Relaxed point defects in Sc5TaN6 (C2/m)

Each is one defect in a periodic cell, named by the atoms that it adds and removes. Nearby atoms may have rearranged, and its site needn't be the most stable one. Unless it was free, the lattice is the bulk crystal's, which may come from another functional.

One interstitial Fe atom (FeN36Sc30Ta6, net moment 0.8 μB), relaxed in r2SCAN with the lattice free:
73
Lattice="0 9.5022 0 6.4058 -4.7511 5.2301 3.661 0 -10.462" pbc="T T T"
Sc 3.678 3.131 -10.445
Sc 3.678 6.325 -10.445
N 4.654 1.519 -9.072
N 4.546 4.728 -9.092
N 4.654 7.937 -9.072
Ta 5.531 -0.023 -7.836
Sc 2.775 1.563 -7.829
Sc 5.531 3.164 -7.803
Ta 2.765 4.728 -7.831
Sc 5.531 6.292 -7.803
Sc 2.775 7.893 -7.829
N 6.402 -1.555 -6.561
N 3.75 -0.023 -6.57
N 6.402 1.509 -6.561
N 3.649 3.187 -6.568
Fe 8.197 4.728 -6.588
N 3.649 6.269 -6.568
N 6.322 4.728 -6.391
Sc 7.334 -0.023 -5.214
Sc 4.581 1.559 -5.222
Sc 1.848 3.136 -5.234
Sc 4.581 4.728 -5.217
Sc 1.848 6.32 -5.234
Sc 4.581 7.896 -5.222
Sc 1.87 9.479 -5.248
Sc 7.295 -3.075 -5.119
Sc 7.295 3.029 -5.119
N 8.293 -1.533 -3.856
N 5.451 -0.023 -3.902
N 2.777 1.516 -3.902
N 8.293 1.486 -3.856
N 5.514 3.173 -3.859
N 2.675 4.728 -3.891
N 5.514 6.282 -3.859
N 2.777 7.94 -3.902
N 8.185 4.728 -3.841
Sc 6.419 -1.577 -2.622
Ta 3.68 -0.023 -2.621
Sc 6.419 1.531 -2.622
Sc 0.913 1.56 -2.601
Sc 3.662 3.134 -2.648
Ta 6.424 4.728 -2.632
Sc 3.662 6.322 -2.648
Sc 0.913 7.896 -2.601
N 7.326 -3.228 -1.372
N 4.558 -1.545 -1.371
N 1.89 -0.023 -1.357
N 4.558 1.499 -1.371
N 1.804 3.179 -1.381
N 7.326 3.182 -1.372
N 4.644 4.728 -1.402
N 1.804 6.276 -1.381
N 7.402 -0.023 -1.341
Sc 5.542 -3.083 -0.163
Sc 5.542 3.037 -0.163
Sc 2.667 4.728 -0.163
Sc 5.496 -0.023 0.006
Sc 2.765 1.553 -0.019
Sc 2.765 7.903 -0.019
Sc 0.116 -0.023 0.069
N 3.661 3.119 1.174
N 6.472 4.728 1.175
N 3.661 6.337 1.174
N 6.434 -1.561 1.328
N 6.434 1.515 1.328
N 3.622 -0.023 1.356
Ta 4.607 4.728 1.852
Sc 4.597 -1.622 2.648
Ta 7.301 -0.023 2.578
Sc 4.597 1.576 2.648
N 5.559 -0.023 3.874
N 5.548 -3.132 4.059
N 5.548 3.085 4.059
